Relaxed structures from a DFT study of these cases:
- Sn on Ga's site near the interface of amorphous HfO2 on amorphous InGa3Zn2O8
- Sn on Ga's site with added H near the interface of amorphous HfO2 on amorphous InGa3Zn2O8

They can include metastable forms and reference structures, such as a clean host or a free molecule. Learned potentials proposed many of the starting structures, and made any amorphous part.

A periodic cell (Ga29HHf40In10O160SnZn20), relaxed in r2SCAN:
261
Lattice="11 0 0 0 11 0 0 0 25.96" pbc="T T T"
O 6.252 8.404 0.003
Ga 0.854 4.838 0.179
O 0.618 1.326 0.379
Ga 1.791 9.359 0.543
O 4.498 5.734 0.734
O 4.258 10.986 0.658
O 0.474 8.09 0.839
O 10.258 5.827 0.934
O 3.419 8.451 0.903
Zn 4.763 1.88 0.987
In 9.735 2.437 1.09
O 7.686 9.966 1.301
Zn 7.276 0.852 1.695
O 1.812 5.513 1.662
O 7.158 5.849 1.695
Zn 7.058 7.966 1.761
In 9.78 9.812 1.792
O 1.047 10.374 1.935
Ga 1.396 1.291 2.128
O 6.217 2.614 2.128
Zn 5.693 4.563 2.071
Ga 4.479 9.768 2.084
O 3.148 2.023 2.175
Ga 0.489 6.774 2.26
O 8.999 7.774 2.304
O 0.582 3.035 2.369
O 9.325 0.858 2.458
O 8.892 3.723 2.549
Ga 8.873 5.61 2.513
In 3.447 6.761 2.452
Zn 2.607 3.838 2.685
O 5.212 8.072 2.837
O 5.749 0.056 2.962
O 1.692 7.851 3.147
O 4.217 4.893 3.363
O 10.565 5.799 3.546
O 3.334 10.147 3.486
Zn 7.552 2.848 3.613
Zn 4.03 0.997 3.703
Ga 1.483 9.658 3.723
Ga 0.132 4.066 3.871
O 10.291 9.641 3.938
O 1.157 0.755 4.062
O 8.147 6.054 4.269
In 9.033 7.963 4.445
Ga 6.723 10.656 4.448
In 10.068 0.774 4.493
O 1.867 4.268 4.547
Ga 5.424 7.885 4.689
O 7.074 8.89 4.674
O 8.002 0.975 4.919
O 3.442 6.897 4.858
O 10.218 2.937 5.005
O 6.575 3.547 5.069
Ga 3.435 5.047 5.139
O 3.652 1.967 5.258
Ga 7.174 5.184 5.512
O 1.58 9.319 5.584
O 5.852 6.426 5.687
O 5.834 0.263 5.941
In 1.872 1.248 6.015
Zn 5.041 2.889 6.145
Ga 2.734 8.034 6.098
O 4.549 8.704 6.309
O 9.711 7.925 6.39
O 10.797 0.32 6.565
Ga 7.423 1.118 6.748
Zn 0.001 9.306 6.724
Ga 10.412 3.39 6.771
O 4.036 4.511 6.807
Ga 4.705 10.397 7.08
O 7.907 5.191 7.234
O 10.525 5.155 7.158
O 1.024 2.66 7.312
O 2.988 0.003 7.376
Zn 5.644 7.255 7.374
Ga 9.087 6.618 7.51
O 6.292 2.338 7.558
O 9.062 2.334 7.572
O 1.994 7.449 7.679
O 8.291 10.774 7.756
Ga 9.898 0.644 8.205
Zn 0.913 5.872 8.166
O 7.374 7.678 8.173
O 5.755 10.454 8.567
In 7.647 3.638 8.662
Ga 4.146 4.64 8.722
O 0.354 9.798 8.705
O 4.458 6.667 8.799
Ga 7.399 9.442 8.815
Ga 2.16 10.329 8.89
Zn 1.735 2.649 9.018
O 10.187 6.918 9.033
O 3.733 2.849 9.124
Zn 5.445 1.544 9.161
Ga 2.795 7.4 9.421
O 5.935 4.639 9.516
O 2.324 5.438 9.552
O 3.444 9.188 9.56
O 1.938 0.778 9.951
O 9.902 1.016 10.041
O 7.164 2.09 10.086
In 6.108 6.666 10.146
Ga 10.683 8.719 10.125
O 8.861 9.379 10.126
O 8.858 4.214 10.445
O 6.344 8.853 10.43
O 1.368 7.814 10.614
Ga 4.814 9.915 10.683
O 4.831 0.731 10.774
O 1.165 3.118 10.796
Sn 9.553 6.08 10.763
Ga 8.289 0.942 10.998
Zn 0.501 0.488 11.151
In 3.292 2.002 11.202
O 7.823 6.815 11.21
Ga 1.888 4.804 11.395
H 10.069 7.669 11.41
Zn 7.232 3.477 11.563
O 3.569 4.029 11.68
Ga 7.843 8.855 11.654
O 0.036 5.237 11.759
O 4.953 6.715 11.896
O 0.194 9.658 11.896
In 10.295 3.126 12.084
O 7.603 10.723 12.198
O 4.569 9.404 12.414
O 8.376 2.111 12.49
Ga 1.189 8.04 12.514
Ga 4.734 5.069 12.555
O 2.826 0.928 12.924
O 10.992 1.286 12.852
O 2.127 6.3 12.853
O 6.263 4.162 12.98
Zn 5.714 8.05 13.198
O 1.314 3.681 13.403
O 7.632 8.274 13.365
O 10.702 7.41 13.547
Zn 10.413 10.404 13.484
Zn 3.483 10.226 13.652
O 9.713 4.227 13.834
Hf 0.318 5.491 13.942
Hf 7.415 0.793 14.087
Hf 1.588 1.894 14.141
O 2.169 8.618 14.071
O 4.322 5.225 14.404
Zn 8.985 7.519 14.538
O 5.741 2.023 14.701
Hf 3.219 6.921 14.734
O 8.945 10.675 14.714
O 4.964 7.927 14.979
Hf 5.777 4.013 15.057
O 0.567 10.803 15.069
O 8.475 2.134 15.336
O 6.149 10.611 15.28
O 1.722 5.651 15.424
O 3.048 2.425 15.523
O 3.325 10.578 15.547
O 7.359 5.061 15.619
O 10.119 5.93 15.671
O 0.398 2.199 15.781
Hf 9.161 4.079 15.839
Hf 9.948 0.848 16.109
Hf 4.619 0.991 16.123
O 7.989 7.902 16.141
Hf 1.592 9.454 16.167
Hf 6.191 8.857 16.438
O 2.743 7.683 16.616
O 0.025 8.109 16.723
O 5.425 3.933 17.038
O 10.984 4.109 17.097
Hf 0.708 6.203 17.116
Hf 1.842 2.988 17.172
O 10.126 10.378 17.498
O 5.965 1.2 17.617
O 5.506 7.177 17.563
O 8.455 4.259 17.746
Hf 9.157 8.485 17.747
Hf 6.865 5.611 17.82
O 9.529 1.828 17.887
O 3.511 1.867 17.905
O 4.959 9.704 17.934
O 7.51 9.684 17.911
O 2.156 10.095 17.906
O 2.209 4.814 18.046
Hf 3.709 8.07 18.451
O 1.057 1.776 18.578
O 8.255 6.839 18.684
Hf 5.286 2.831 18.812
Hf 10.07 3.638 18.924
O 10.766 5.761 18.931
O 1.673 7.503 18.996
Hf 6.418 10.929 19.221
Hf 10.081 0.408 19.254
Hf 2.688 0.494 19.328
O 6.098 4.749 19.439
O 10.149 8.435 19.552
O 3.857 6.447 19.686
O 6.929 2.086 19.797
Hf 1.794 5.612 19.942
O 4.643 0.927 19.997
O 3.267 9.414 20.1
O 8.369 10.802 20.12
O 0.782 10.784 20.191
O 0.742 3.892 20.341
O 8.876 4.526 20.297
O 4.191 3.437 20.439
O 9.869 2.071 20.46
Hf 9.47 6.503 20.463
Hf 0.98 8.768 20.519
O 6.14 9.738 20.924
O 2.376 1.59 21.138
Hf 4.749 5.316 21.194
Hf 7.606 3.256 21.281
O 0.414 6.787 21.282
O 8.054 7.684 21.322
Hf 0.568 2.267 21.529
O 2.669 5.59 21.763
Hf 8.101 9.629 21.807
Hf 4.377 9.041 21.872
O 10.268 9.462 21.936
Hf 4.216 2.005 22.006
O 6.645 4.902 21.996
O 5.292 7.176 22.022
O 2.284 8.438 22.155
O 6.229 2.135 22.502
O 9.14 5.738 22.511
O 4.24 10.959 22.525
O 8.708 2.791 22.919
O 4.245 3.964 22.908
Hf 7.229 6.686 22.959
O 0.491 3.46 23.122
Hf 1.626 6.763 23.085
O 0.426 0.926 23.228
O 7.149 8.729 23.468
O 8.662 10.757 23.485
Hf 10.659 10.145 23.742
Hf 9.676 4.343 23.84
O 3.17 1.709 24.019
O 0.329 8.201 23.977
O 4.253 8.915 24.017
Hf 7.099 2.209 24.403
O 3.086 6.347 24.417
O 0.296 5.782 24.506
O 5.776 5.96 24.466
Hf 3.917 10.854 24.558
O 6.063 0.318 24.698
Hf 1.27 2.161 24.668
Hf 4.133 4.474 24.792
O 8.415 6.681 24.764
O 1.904 10.3 24.945
O 8.025 3.959 25.012
Hf 7.483 9.95 25.134
O 5.422 3.004 25.407
Hf 10.173 7.349 25.391
Hf 4.613 7.449 25.359
O 10.665 3.485 25.514
O 2.321 3.809 25.477
O 9.592 9.425 25.496
Zn 7.199 5.492 25.797
O 8.21 1.306 25.877

A periodic cell (Ga29HHf40In10O160SnZn20, charge +2), relaxed in r2SCAN:
261
Lattice="11 0 0 0 11 0 0 0 25.96" pbc="T T T"
O 6.334 8.395 0.007
Ga 0.902 4.92 0.146
O 0.674 1.451 0.49
Ga 1.843 9.412 0.564
O 4.39 10.955 0.647
O 4.561 5.754 0.763
Zn 4.879 1.853 0.949
O 10.322 5.882 0.934
O 0.51 8.152 0.862
O 3.46 8.468 0.91
In 9.767 2.439 1.082
O 7.771 9.948 1.333
O 1.874 5.609 1.616
O 7.244 5.854 1.728
Zn 7.361 0.837 1.761
Zn 7.155 7.965 1.788
In 9.84 9.796 1.883
Zn 5.745 4.576 2.035
O 1.076 10.405 1.962
O 3.25 1.981 2.106
O 6.263 2.631 2.144
Ga 4.567 9.776 2.101
Ga 1.471 1.325 2.21
Zn 2.722 3.861 2.287
Ga 0.523 6.822 2.275
O 9.095 7.764 2.4
O 9.401 0.873 2.504
O 8.966 3.713 2.522
In 3.505 6.808 2.451
O 0.875 3.151 2.615
Ga 8.972 5.595 2.558
O 5.317 8.091 2.821
O 5.845 0.055 2.996
O 1.734 7.872 3.198
O 4.152 4.774 3.311
O 3.394 10.185 3.475
Zn 7.592 2.94 3.598
O 10.676 5.792 3.571
Zn 4.141 1.039 3.673
Ga 1.543 9.687 3.733
O 1.189 0.735 4.09
Ga 0.39 4.167 4.101
O 10.329 9.633 4.054
O 8.261 6.006 4.327
Ga 6.786 10.611 4.496
In 10.103 0.806 4.555
In 9.123 7.906 4.571
O 3.661 6.903 4.722
Ga 5.541 7.82 4.678
O 7.159 8.848 4.728
O 8.056 0.91 5.006
O 10.36 2.981 5.097
O 6.705 3.551 5.131
Ga 3.645 5.024 5.109
O 3.677 2.036 5.197
O 1.81 4.718 5.234
Ga 7.345 5.171 5.641
O 1.672 9.341 5.598
O 5.945 6.351 5.702
Ga 2.824 7.999 5.943
O 5.833 0.234 5.958
In 1.96 1.181 5.994
Zn 5.153 2.8 6.12
O 4.609 8.665 6.29
O 10.834 0.278 6.624
O 9.818 7.778 6.554
Zn 0.036 9.261 6.669
Ga 7.432 1.036 6.803
O 4.16 4.43 6.809
Ga 10.49 3.297 6.903
Ga 4.729 10.332 7.095
Zn 1.615 5.24 7.179
O 1.2 2.64 7.292
O 8.098 5.181 7.351
O 2.12 7.179 7.423
Zn 5.67 7.226 7.366
O 3.019 10.98 7.409
O 10.729 5.011 7.498
O 6.337 2.286 7.595
O 9.125 2.255 7.627
Ga 9.482 6.415 7.762
O 8.259 10.68 7.824
Ga 9.869 0.551 8.236
O 7.229 7.655 8.377
O 5.702 10.416 8.631
In 7.724 3.553 8.698
Ga 4.32 4.486 8.714
O 0.358 9.669 8.704
O 4.561 6.519 8.788
Ga 2.168 10.151 8.845
Zn 1.972 2.201 8.928
Ga 7.305 9.4 8.955
O 3.876 2.674 9.235
O 2.486 5.157 9.181
Ga 2.836 7.163 9.169
Zn 5.495 1.379 9.255
O 9.971 6.963 9.521
O 3.423 8.973 9.457
O 6.034 4.523 9.61
O 2.134 0.52 10.039
O 9.894 0.873 10.07
O 7.21 1.92 10.073
In 6.226 6.609 10.134
Ga 10.488 8.709 10.065
O 8.732 9.398 10.289
O 0.953 2.78 10.534
O 8.836 4.133 10.49
O 1.436 7.579 10.512
O 6.221 8.803 10.63
Ga 1.819 4.367 10.731
H 1.025 6.684 10.691
Ga 4.621 9.739 10.773
O 4.93 0.538 10.985
Ga 8.266 0.755 11.037
Zn 0.57 0.407 11.096
Sn 9.526 5.887 11.31
In 3.425 1.84 11.36
O 0.477 5.363 11.376
O 7.856 6.859 11.389
Zn 7.145 3.386 11.516
O 3.315 3.911 11.702
O 4.957 6.55 11.82
O 0.108 9.507 11.782
In 10.201 2.938 11.916
Ga 7.704 8.753 11.864
O 7.597 10.602 12.324
O 4.054 9.158 12.422
O 8.248 2.01 12.518
Ga 4.511 4.984 12.546
Ga 1.127 8.071 12.556
O 10.834 1.098 12.719
O 10.45 7.147 12.811
O 5.949 3.859 12.869
O 2.605 0.919 12.995
O 9.542 4.641 13.035
O 2.159 6.52 13.022
Zn 5.433 7.922 13.151
O 0.98 3.514 13.277
Zn 10.136 10.411 13.392
O 7.348 8.143 13.595
Hf 0.46 5.403 13.669
Zn 3.229 10.193 13.727
Hf 7.18 0.838 14.063
Hf 1.272 1.778 14.233
O 1.761 8.672 14.274
O 4.314 5.246 14.428
Zn 8.339 6.79 14.586
O 8.721 10.691 14.718
O 5.397 1.936 14.787
Hf 3.088 6.947 14.818
Hf 5.768 3.94 14.982
O 4.811 7.975 15.004
O 0.363 0.005 15.135
O 7.44 5.025 15.179
O 6.003 10.551 15.237
O 10.541 2.435 15.26
O 10.133 5.761 15.345
O 8.021 2.177 15.365
O 1.676 5.548 15.355
O 2.508 2.501 15.617
O 3.041 10.637 15.582
Hf 9.175 3.974 15.756
Hf 9.639 0.87 16.081
Hf 4.603 0.722 16.268
Hf 1.293 9.542 16.28
O 7.806 7.557 16.366
Hf 6.147 8.813 16.38
O 2.486 7.694 16.664
O 10.821 8.007 16.689
O 5.57 4.078 16.993
Hf 0.656 6.16 17.002
O 0.055 4.036 17.078
Hf 1.937 3.114 17.376
O 10.248 10.374 17.445
O 6.049 1.268 17.625
O 8.49 4.41 17.557
O 5.389 7.293 17.608
O 4.855 9.884 17.657
Hf 6.848 5.781 17.779
Hf 9.1 8.473 17.796
O 7.506 9.758 17.802
O 3.587 1.931 17.933
O 9.442 1.861 17.878
O 2.251 5.011 18.026
O 2.157 10.058 17.975
Hf 3.593 8.208 18.428
O 1.042 1.697 18.497
Hf 5.388 2.928 18.765
O 8.204 6.897 18.817
Hf 10.054 3.673 18.89
O 10.747 5.809 18.866
O 1.637 7.64 19.095
Hf 6.533 0.058 19.236
Hf 10.191 0.457 19.203
Hf 2.758 0.498 19.362
O 6.083 4.91 19.382
O 10.112 8.495 19.567
O 3.814 6.572 19.702
O 7.005 2.187 19.799
Hf 1.785 5.738 19.934
O 4.735 0.975 19.995
O 3.418 9.528 20.083
O 8.455 10.852 20.089
O 0.79 3.91 20.213
O 8.846 4.553 20.202
O 0.837 10.839 20.242
O 9.944 2.114 20.433
O 4.285 3.482 20.402
Hf 9.47 6.511 20.47
Hf 0.913 8.829 20.596
O 6.221 9.795 20.901
O 2.431 1.665 21.102
Hf 4.763 5.39 21.136
Hf 7.664 3.314 21.337
O 0.402 6.814 21.313
O 8.127 7.724 21.382
Hf 0.621 2.339 21.531
O 2.675 5.605 21.744
Hf 8.142 9.678 21.816
Hf 4.447 9.088 21.861
Hf 4.285 2.056 21.984
O 6.654 4.946 21.963
O 5.339 7.217 22.029
O 10.305 9.496 21.966
O 2.347 8.468 22.109
O 4.293 0.005 22.523
O 6.29 2.176 22.508
O 9.132 5.668 22.453
O 8.778 2.814 22.945
O 4.28 4.003 22.879
Hf 7.257 6.706 22.961
O 0.554 3.509 23.134
Hf 1.702 6.805 23.084
O 0.468 0.981 23.247
O 7.197 8.762 23.48
O 8.698 10.811 23.491
Hf 10.695 10.201 23.767
Hf 9.713 4.393 23.874
O 3.222 1.765 24.025
O 0.429 8.269 23.998
O 4.284 8.951 24.029
Hf 7.172 2.206 24.413
O 3.152 6.363 24.414
O 0.348 5.834 24.48
O 5.834 5.973 24.487
Hf 3.979 10.899 24.557
O 6.122 0.344 24.685
Hf 1.331 2.19 24.702
O 8.519 6.638 24.719
Hf 4.203 4.49 24.764
O 1.946 10.418 24.999
O 8.084 3.957 25.05
Hf 7.533 9.968 25.157
O 5.489 3.022 25.393
Hf 10.238 7.404 25.385
Hf 4.669 7.483 25.369
O 10.729 3.533 25.539
O 2.391 3.846 25.535
O 9.627 9.441 25.481
Zn 7.278 5.518 25.819
O 8.254 1.294 25.914

A periodic cell (Ga29HHf40In10O160SnZn20, charge +2), relaxed in r2SCAN:
261
Lattice="11 0 0 0 11 0 0 0 25.96" pbc="T T T"
O 6.341 8.397 0.009
Ga 0.899 4.931 0.158
O 0.662 1.453 0.482
Ga 1.844 9.411 0.561
O 4.388 10.963 0.647
O 4.56 5.763 0.763
O 0.541 8.125 0.845
Zn 4.869 1.863 0.947
O 10.313 5.884 0.946
O 3.464 8.475 0.913
In 9.752 2.447 1.075
O 7.757 9.957 1.345
O 1.869 5.61 1.633
O 7.243 5.863 1.734
Zn 7.347 0.846 1.767
Zn 7.154 7.97 1.793
In 9.829 9.813 1.885
Zn 5.744 4.582 2.039
O 1.059 10.401 1.954
O 3.24 1.983 2.104
O 6.255 2.634 2.147
Ga 4.564 9.781 2.099
Ga 1.458 1.329 2.202
Zn 2.718 3.863 2.295
Ga 0.513 6.826 2.283
In 3.498 6.815 2.448
O 9.106 7.778 2.395
O 9.395 0.883 2.503
O 8.955 3.711 2.53
O 0.866 3.153 2.61
Ga 8.969 5.59 2.559
O 5.314 8.096 2.821
O 5.834 0.06 3.002
O 1.721 7.878 3.207
O 4.155 4.777 3.31
O 3.383 10.188 3.466
Zn 7.584 2.931 3.607
O 10.667 5.791 3.58
Zn 4.13 1.042 3.668
Ga 1.534 9.695 3.728
O 1.183 0.737 4.082
Ga 0.388 4.166 4.1
O 10.32 9.643 4.061
O 8.248 6.018 4.322
Ga 6.779 10.614 4.498
In 10.096 0.812 4.551
In 9.12 7.912 4.568
O 3.651 6.908 4.715
Ga 5.537 7.823 4.676
O 7.155 8.851 4.73
O 8.044 0.926 4.995
O 10.362 2.975 5.095
O 6.696 3.557 5.136
Ga 3.651 5.032 5.106
O 3.672 2.027 5.2
O 1.817 4.707 5.224
Ga 7.338 5.178 5.637
O 1.673 9.36 5.598
O 5.922 6.342 5.692
Ga 2.81 8.003 5.935
O 5.833 0.234 5.964
In 1.956 1.166 5.992
Zn 5.141 2.805 6.121
O 4.596 8.669 6.284
O 9.818 7.776 6.55
O 10.822 0.281 6.617
Zn 0.033 9.264 6.659
Ga 7.429 1.052 6.797
O 4.139 4.431 6.817
Ga 10.497 3.277 6.902
Ga 4.726 10.333 7.097
Zn 1.639 5.213 7.175
O 1.205 2.623 7.301
O 8.104 5.186 7.343
O 2.115 7.17 7.413
Zn 5.622 7.215 7.355
O 3.02 10.986 7.42
O 10.747 4.993 7.477
O 6.33 2.296 7.593
O 9.12 2.253 7.627
Ga 9.512 6.392 7.74
O 8.248 10.687 7.813
Ga 9.865 0.542 8.233
O 7.167 7.66 8.369
O 5.688 10.423 8.641
In 7.721 3.563 8.689
Ga 4.307 4.481 8.726
O 0.371 9.67 8.683
O 4.533 6.508 8.792
Zn 1.965 2.189 8.945
Ga 7.3 9.4 8.934
Ga 2.173 10.154 8.855
O 3.873 2.666 9.25
O 2.469 5.144 9.184
Ga 2.81 7.162 9.167
Zn 5.486 1.378 9.252
O 9.97 6.926 9.5
O 3.425 8.97 9.465
O 6.03 4.525 9.615
Ga 10.512 8.678 10.029
O 2.149 0.514 10.063
O 9.902 0.861 10.067
O 7.199 1.928 10.062
In 6.202 6.625 10.122
O 8.745 9.334 10.22
O 0.935 2.775 10.543
O 8.837 4.112 10.493
O 1.406 7.591 10.487
O 6.234 8.835 10.649
Ga 1.804 4.359 10.739
H 1.017 6.693 10.703
Ga 4.619 9.749 10.78
O 4.966 0.546 11.022
Ga 8.272 0.794 11.012
Zn 0.585 0.407 11.129
Sn 9.522 5.872 11.297
In 3.447 1.848 11.38
O 0.478 5.378 11.383
O 7.842 6.824 11.368
Zn 7.121 3.416 11.504
O 3.314 3.924 11.7
O 0.067 9.51 11.749
O 4.946 6.575 11.816
Ga 7.744 8.71 11.818
In 10.197 2.937 11.948
O 7.875 10.558 12.343
O 4.061 9.183 12.435
O 8.192 2.019 12.522
Ga 4.504 5.008 12.543
Ga 1.062 8.117 12.592
O 10.803 1.082 12.746
O 10.409 7.154 12.807
O 5.936 3.878 12.871
O 2.58 0.937 12.995
O 9.533 4.644 13.04
O 2.125 6.576 13.023
Zn 5.443 7.947 13.152
Zn 9.821 10.453 13.179
O 0.977 3.533 13.266
O 7.36 8.157 13.561
Hf 0.457 5.421 13.668
Zn 3.22 10.216 13.731
Hf 7.177 0.908 14.114
Hf 1.256 1.795 14.251
O 1.733 8.72 14.286
O 4.298 5.28 14.421
Zn 8.347 6.834 14.589
O 5.386 1.969 14.799
Hf 3.078 6.989 14.814
O 8.705 10.742 14.783
Hf 5.752 3.981 14.988
O 4.813 7.998 15.005
O 10.499 2.501 15.215
O 7.42 5.073 15.18
O 5.999 10.583 15.245
O 0.414 0.127 15.272
O 1.672 5.58 15.35
O 10.129 5.803 15.34
O 7.99 2.23 15.379
O 2.496 2.531 15.624
O 3.06 10.641 15.589
Hf 9.164 4.025 15.742
Hf 9.665 0.909 16.098
Hf 4.593 0.746 16.282
Hf 1.285 9.583 16.291
O 7.806 7.603 16.362
Hf 6.138 8.845 16.394
O 2.488 7.713 16.668
O 10.821 8.041 16.7
O 5.56 4.1 16.996
Hf 0.662 6.195 17.005
O 0.056 4.063 17.073
Hf 1.934 3.141 17.387
O 10.213 10.399 17.48
O 6.046 1.288 17.637
O 8.486 4.443 17.551
O 5.383 7.319 17.613
O 4.844 9.911 17.671
Hf 6.843 5.808 17.783
Hf 9.094 8.506 17.804
O 7.483 9.772 17.832
O 9.441 1.894 17.892
O 3.581 1.951 17.94
O 2.251 5.038 18.03
O 2.152 10.083 17.987
Hf 3.587 8.232 18.433
O 1.035 1.729 18.514
Hf 5.386 2.951 18.771
O 8.196 6.923 18.817
Hf 10.049 3.703 18.885
O 10.744 5.834 18.862
O 1.631 7.662 19.096
Hf 10.179 0.489 19.224
Hf 6.525 0.078 19.252
Hf 2.748 0.522 19.373
O 6.071 4.938 19.381
O 10.106 8.51 19.579
O 3.81 6.601 19.713
O 6.999 2.21 19.808
Hf 1.782 5.763 19.939
O 4.727 0.995 20.006
O 3.406 9.549 20.093
O 8.447 10.877 20.108
O 0.782 3.938 20.216
O 8.829 4.577 20.187
O 0.828 10.861 20.25
O 4.279 3.502 20.405
O 9.925 2.152 20.452
Hf 9.467 6.53 20.467
Hf 0.908 8.85 20.601
O 6.217 9.812 20.92
O 2.422 1.692 21.113
Hf 4.76 5.407 21.139
Hf 7.678 3.328 21.344
O 0.399 6.833 21.315
O 8.125 7.739 21.386
Hf 0.613 2.373 21.539
O 2.671 5.62 21.749
Hf 8.141 9.691 21.828
Hf 4.439 9.102 21.866
Hf 4.282 2.072 21.986
O 6.652 4.956 21.962
O 5.34 7.232 22.037
O 10.302 9.519 21.973
O 2.34 8.483 22.119
O 9.131 5.668 22.439
O 4.28 0.02 22.525
O 6.289 2.191 22.51
O 4.277 4.018 22.882
O 8.77 2.834 22.969
Hf 7.259 6.712 22.958
O 0.543 3.534 23.144
Hf 1.695 6.817 23.088
O 0.464 0.999 23.25
O 7.22 8.762 23.5
O 8.698 10.825 23.506
Hf 10.694 10.218 23.776
Hf 9.694 4.426 23.899
O 3.215 1.779 24.034
O 0.408 8.277 23.994
O 4.29 8.964 24.032
Hf 7.167 2.213 24.415
O 3.152 6.378 24.416
O 0.349 5.848 24.494
O 5.835 5.98 24.489
Hf 3.971 10.912 24.557
O 6.114 0.351 24.681
Hf 1.321 2.211 24.703
O 8.538 6.591 24.71
Hf 4.197 4.501 24.767
O 1.941 10.415 24.995
O 8.082 3.947 25.088
Hf 7.529 9.985 25.169
O 5.482 3.032 25.395
Hf 10.234 7.415 25.393
Hf 4.673 7.493 25.367
O 10.726 3.546 25.546
O 2.387 3.86 25.543
O 9.626 9.449 25.501
Zn 7.266 5.519 25.825
O 8.243 1.285 25.916
